Relaxed structures: Pmn21 AgCu2PS4(110) on R-3m Sr2NBr(10-11)

2 cells of AgCu2PS4(110) on 4 of Sr2NBr(10-11), with [1-10] along [2-31-1]; the film is strained by +0.2% and −4.5% in the plane and +2.5% along its normal. The learned potential PET-MAD placed the film on the substrate, for up to three pairs of terminations. DFT then relaxed up to 6 Å on each side of the interface, with the rest of the substrate held and the rest of the film rigid, and the same atoms of each slab alone.

The interface (16 Ag, 24 Br, 32 Cu, 24 N, 16 P, 64 S and 48 Sr atoms), relaxed in r2SCAN+rVV10:
224
Lattice="-5.8846 -7.3704 0 9.8077 -7.3704 0 0 0 53.76" pbc="T T F"
Br 3.915 -13.679 6.837
Br 1.953 -6.308 6.837
Sr 2.039 -11.37 7.845
Sr 0.077 -3.999 7.845
Sr 5.809 -11.38 7.851
Sr 3.848 -4.009 7.851
N -0.004 -10.193 8.819
N -1.966 -2.822 8.819
N 3.922 -10.143 8.85
N 1.961 -2.772 8.85
Sr 1.955 -8.491 9.449
Sr -0.007 -1.121 9.449
Sr -1.949 -8.588 9.613
Sr 5.898 -8.588 9.613
Br -3.89 -6.077 10.278
Br -0.032 -6.076 10.274
Br 3.956 -6.077 10.278
Br 7.814 -6.076 10.274
Sr 0.027 -10.97 11.175
Sr 3.897 -10.954 11.203
Sr -1.935 -3.599 11.175
Sr 1.936 -3.583 11.203
N -1.964 -9.448 12.054
N 1.962 -9.438 12.068
N 5.882 -9.448 12.054
N 0 -2.067 12.068
Sr -3.923 -7.968 12.953
Sr 0 -7.968 12.953
Sr 3.923 -7.968 12.953
Sr 7.846 -7.968 12.953
Br 3.923 -12.883 13.717
Br -1.962 -5.512 13.717
Br 1.962 -5.512 13.717
Br 5.885 -5.512 13.717
Sr 1.962 -10.427 14.482
Sr 5.885 -10.427 14.482
Sr 0 -3.057 14.482
Sr 3.923 -3.057 14.482
N 0 -8.937 15.396
N 3.923 -8.937 15.396
N 7.846 -8.937 15.396
N 1.962 -1.566 15.396
Sr -1.961 -7.446 16.31
Sr 1.962 -7.446 16.31
Sr 5.885 -7.446 16.31
Sr 0 -0.076 16.31
Br 1.962 -12.361 17.075
Br -3.923 -4.99 17.075
Br 0 -4.99 17.075
Br 3.923 -4.99 17.075
Sr 0 -9.905 17.839
Sr 3.923 -9.905 17.839
Sr -1.962 -2.535 17.839
Sr 1.962 -2.534 17.839
N -1.962 -8.415 18.753
N 1.962 -8.415 18.753
N 5.885 -8.415 18.753
N 0 -1.044 18.753
Sr -3.923 -6.924 19.667
Sr 0 -6.924 19.667
Sr 3.923 -6.924 19.667
Sr 7.846 -6.924 19.667
Br 3.923 -11.839 20.432
Br -1.961 -4.468 20.432
Br 1.962 -4.468 20.432
Br 5.885 -4.468 20.432
Sr -1.962 -9.383 21.196
Sr 1.961 -9.383 21.196
Sr 5.885 -9.383 21.196
Sr 0 -2.013 21.196
N -0.021 -7.915 22.045
N -3.939 -7.889 22.139
N 3.938 -7.92 22.055
N 7.871 -7.931 22.179
Sr 1.886 -6.358 22.882
Sr 5.882 -6.43 22.942
Sr -1.966 -6.317 23.016
Sr 3.993 -13.843 23.087
Br 3.887 -3.974 23.557
Br 1.902 -11.376 23.757
Br 5.858 -11.309 23.941
Br 0.061 -3.9 24.18
Sr 0.027 -8.823 24.461
Sr 3.802 -8.847 24.544
Sr 7.788 -8.903 24.594
Sr -3.71 -8.84 24.777
N 1.906 -7.241 25.131
N 5.84 -7.249 25.298
N -2.014 -7.062 25.335
N -5.847 -7.362 25.579
Sr 3.818 -5.841 25.988
Sr 1.933 -13.228 26.338
Sr 0.065 -6.318 26.511
Sr -3.832 -5.925 26.587
Br -1.254 -10.274 26.801
Br 3.529 -10.731 26.973
Cu -0.191 -0.964 27.149
Ag 5.624 -8.088 27.32
S 7.749 -9.314 28.015
Ag 0.863 -3.261 28.285
S 2.507 -5.211 28.457
S -4.05 -8.465 28.572
S 6.299 -5.45 28.79
Cu 4.486 -4.213 28.913
S 0.712 -7.854 29.311
S 5.692 -11.548 29.432
Cu 3.912 -10.135 29.427
S 4.152 -7.933 29.661
P -2.417 -3.082 29.731
P 2.412 -6.776 29.795
S -0.743 -4.365 29.79
S 3.277 -13.823 29.938
Cu -0.879 -6.534 30.047
P 1.635 -12.689 30.406
S -1.589 -10.088 30.507
P -3.248 -8.875 30.479
S 2.215 -10.731 30.778
Cu 0.465 -9.344 31.025
S -2.783 -6.951 31.032
Cu 5.091 -13.07 31.081
S 7.215 -9.423 31.521
Cu 5.396 -8.039 31.567
S 2.245 -5.869 31.652
Cu 0.557 -4.375 31.652
Ag 9.335 -7.946 31.996
S 6.42 -6.017 32.028
S 1.382 -2.245 31.971
Ag 4.391 -4.613 32.185
Ag 3.302 -10.692 33.026
S 5.317 -12.127 33.138
S 0.435 -8.476 33.136
Ag -1.506 -7.005 33.154
Cu -2.655 -3.425 33.356
S 4.157 -8.327 33.53
Cu 2.242 -7.2 33.474
S -0.747 -4.642 33.53
Cu 7.305 -5.731 34.04
Cu 2.401 -2.046 34.04
S 9.109 -7.065 34.386
S 4.205 -3.38 34.386
P 0.085 -9.737 34.727
P -4.819 -6.052 34.727
S 1.665 -11.048 34.913
S -3.239 -7.363 34.913
S 6.875 -9.445 35.157
S 1.971 -5.76 35.157
P 5.179 -8.283 35.329
P 0.275 -4.598 35.329
S 5.747 -6.334 35.661
S 0.843 -2.649 35.661
Cu 3.943 -4.992 36.006
Cu -0.96 -1.306 36.006
S 4.8 -12.435 36.531
S -0.104 -8.75 36.531
Cu 3.111 -10.953 36.647
Cu -1.793 -7.268 36.647
S 4.004 -8.908 36.919
S -0.9 -5.223 36.919
Ag 2.018 -7.416 37.054
Ag -2.886 -3.731 37.054
Ag 6.794 -6.293 37.953
Ag 1.89 -2.608 37.953
S 8.81 -7.743 38.077
S 3.906 -4.058 38.077
Cu -0.147 -10.133 38.35
Cu -5.05 -6.448 38.35
S 1.779 -11.306 38.472
S -3.125 -7.62 38.472
Cu 4.927 -8.71 38.983
Cu 0.023 -5.025 38.983
S 6.731 -10.044 39.328
S 1.827 -6.359 39.328
P 3.591 -5.345 39.669
P -1.313 -1.66 39.669
S 5.172 -6.656 39.856
S 0.268 -2.971 39.856
S 4.496 -12.424 40.099
S -0.407 -8.739 40.099
P 2.8 -11.262 40.271
P -2.103 -7.577 40.271
S 3.369 -9.313 40.604
S -1.535 -5.628 40.604
Cu 1.565 -7.97 40.948
Cu -3.339 -4.285 40.948
S 8.306 -8.044 41.473
S 3.402 -4.359 41.473
Cu 6.617 -6.561 41.589
Cu 1.713 -2.876 41.589
S 1.612 -11.891 41.837
S -3.292 -8.206 41.837
Ag -0.356 -10.441 41.943
Ag -5.259 -6.756 41.943
Ag 4.381 -9.237 42.939
Ag -0.523 -5.551 42.939
S 6.495 -10.611 42.96
S 1.591 -6.926 42.96
Cu 3.45 -5.654 43.391
Cu -1.454 -1.968 43.391
S 5.357 -6.898 43.487
S 0.453 -3.212 43.487
Cu 2.415 -11.584 43.887
Cu -2.489 -7.899 43.887
S 4.295 -12.838 44.061
S -0.608 -9.153 44.061
P 6.045 -11.87 44.545
P 1.141 -8.185 44.545
S 2.665 -9.563 44.835
S -2.238 -5.878 44.835
Cu -0.649 -11.111 45.013
Cu -5.553 -7.426 45.013
S 8.057 -8.07 45.25
S 3.154 -4.385 45.25
P 6.415 -6.79 45.303
P 1.512 -3.105 45.303
S 1.112 -12.238 45.651
S -3.792 -8.552 45.651
Cu 4.491 -9.119 45.928
Cu -0.413 -5.434 45.928
S 5.68 -10.972 46.348
S 0.776 -7.287 46.348
Ag 3.127 -6.633 46.483
Ag -1.777 -2.948 46.483
S 5.372 -7.372 46.981
S 0.468 -3.687 46.981

The strained slab of Pmn21 AgCu2PS4(110) alone (16 Ag, 32 Cu, 16 P and 64 S atoms), relaxed in r2SCAN+rVV10:
128
Lattice="-5.8846 -7.3704 0 9.8077 -7.3704 0 0 0 32" pbc="T T F"
S 7.708 -9.348 6.542
S 2.804 -5.66 6.541
Ag 6.213 -7.523 7.015
Ag 1.306 -3.838 7.017
S 6.491 -5.099 7.137
S 1.588 -1.415 7.138
Cu 4.397 -4.479 7.545
Cu -0.507 -0.795 7.544
S 5.611 -11.545 7.827
S 0.708 -7.861 7.823
P 2.429 -6.819 8.203
P -2.475 -3.134 8.204
S 4.101 -8.063 8.27
S -0.804 -4.38 8.272
Cu -0.896 -6.553 8.548
Cu 4.008 -10.235 8.552
S 3.299 -13.689 8.682
S -1.605 -10.005 8.687
P 1.55 -12.603 8.954
P -3.354 -8.918 8.955
S 2.057 -10.674 9.438
S -2.846 -6.989 9.438
Cu 5.207 -12.915 9.609
Cu 0.303 -9.227 9.608
S 7.187 -9.463 10.018
S 2.283 -5.779 10.018
Cu 5.415 -8.079 10.1
Cu 0.512 -4.393 10.101
S 6.297 -5.984 10.52
S 1.392 -2.297 10.52
Ag 4.389 -4.367 10.561
Ag -0.514 -0.678 10.558
Ag 3.334 -10.656 11.574
Ag -1.57 -6.97 11.575
S 5.335 -12.075 11.677
S 0.431 -8.39 11.677
Cu 2.275 -7.08 11.878
Cu -2.629 -3.395 11.878
S 4.152 -8.299 12.031
S -0.752 -4.614 12.031
Cu 7.3 -5.704 12.541
Cu 2.397 -2.018 12.541
S 9.105 -7.037 12.887
S 4.201 -3.352 12.887
P 4.984 -13.394 13.227
P 0.08 -9.709 13.227
S 1.661 -11.02 13.414
S -3.243 -7.335 13.414
S 6.87 -9.417 13.658
S 1.966 -5.732 13.658
P 5.174 -8.255 13.83
P 0.27 -4.57 13.83
S 5.742 -6.306 14.162
S 0.838 -2.621 14.162
Cu 3.939 -4.964 14.507
Cu -0.965 -1.279 14.507
S 4.795 -12.408 15.031
S -0.109 -8.723 15.031
Cu 3.106 -10.925 15.147
Cu -1.798 -7.24 15.147
S 3.999 -8.88 15.419
S -0.905 -5.195 15.419
Ag 2.013 -7.388 15.554
Ag -2.891 -3.703 15.554
Ag 6.789 -6.265 16.454
Ag 1.886 -2.58 16.454
S 8.805 -7.715 16.578
S 3.902 -4.03 16.578
Cu -0.151 -10.105 16.851
Cu -5.055 -6.42 16.851
S 1.774 -11.278 16.973
S -3.13 -7.593 16.973
Cu 4.922 -8.682 17.483
Cu 0.018 -4.997 17.483
S 6.726 -10.016 17.829
S 1.822 -6.331 17.829
P 8.49 -9.003 18.17
P 3.587 -5.317 18.17
S 5.167 -6.628 18.356
S 0.263 -2.943 18.356
S 4.492 -12.396 18.6
S -0.412 -8.711 18.6
P 2.796 -11.234 18.772
P -2.108 -7.549 18.772
S 3.364 -9.285 19.104
S -1.54 -5.6 19.104
Cu 1.56 -7.943 19.449
Cu -3.343 -4.257 19.449
S 8.301 -8.016 19.974
S 3.397 -4.331 19.974
Cu 6.612 -6.533 20.089
Cu 1.709 -2.848 20.089
S 1.608 -11.863 20.338
S -3.296 -8.178 20.338
Ag -0.36 -10.413 20.444
Ag -5.264 -6.728 20.444
Ag 4.376 -9.209 21.439
Ag -0.528 -5.524 21.439
S 6.49 -10.583 21.46
S 1.587 -6.898 21.46
Cu 3.446 -5.626 21.891
Cu -1.458 -1.941 21.891
S 5.352 -6.87 21.988
S 0.448 -3.185 21.988
Cu 2.41 -11.556 22.388
Cu -2.494 -7.871 22.388
S 4.291 -12.81 22.562
S -0.613 -9.125 22.562
P 6.04 -11.842 23.046
P 1.137 -8.157 23.046
S 2.661 -9.536 23.335
S -2.243 -5.85 23.335
Cu -0.653 -11.084 23.513
Cu -5.557 -7.399 23.513
S 8.053 -8.042 23.751
P 6.411 -6.763 23.803
S 3.149 -4.357 23.751
P 1.507 -3.077 23.803
S 1.107 -12.21 24.152
S -3.796 -8.525 24.152
Cu 4.486 -9.091 24.429
Cu -0.417 -5.406 24.429
S 5.675 -10.944 24.848
S 0.771 -7.259 24.848
Ag 3.122 -6.606 24.984
Ag -1.782 -2.921 24.984
S 5.367 -7.344 25.481
S 0.463 -3.659 25.481
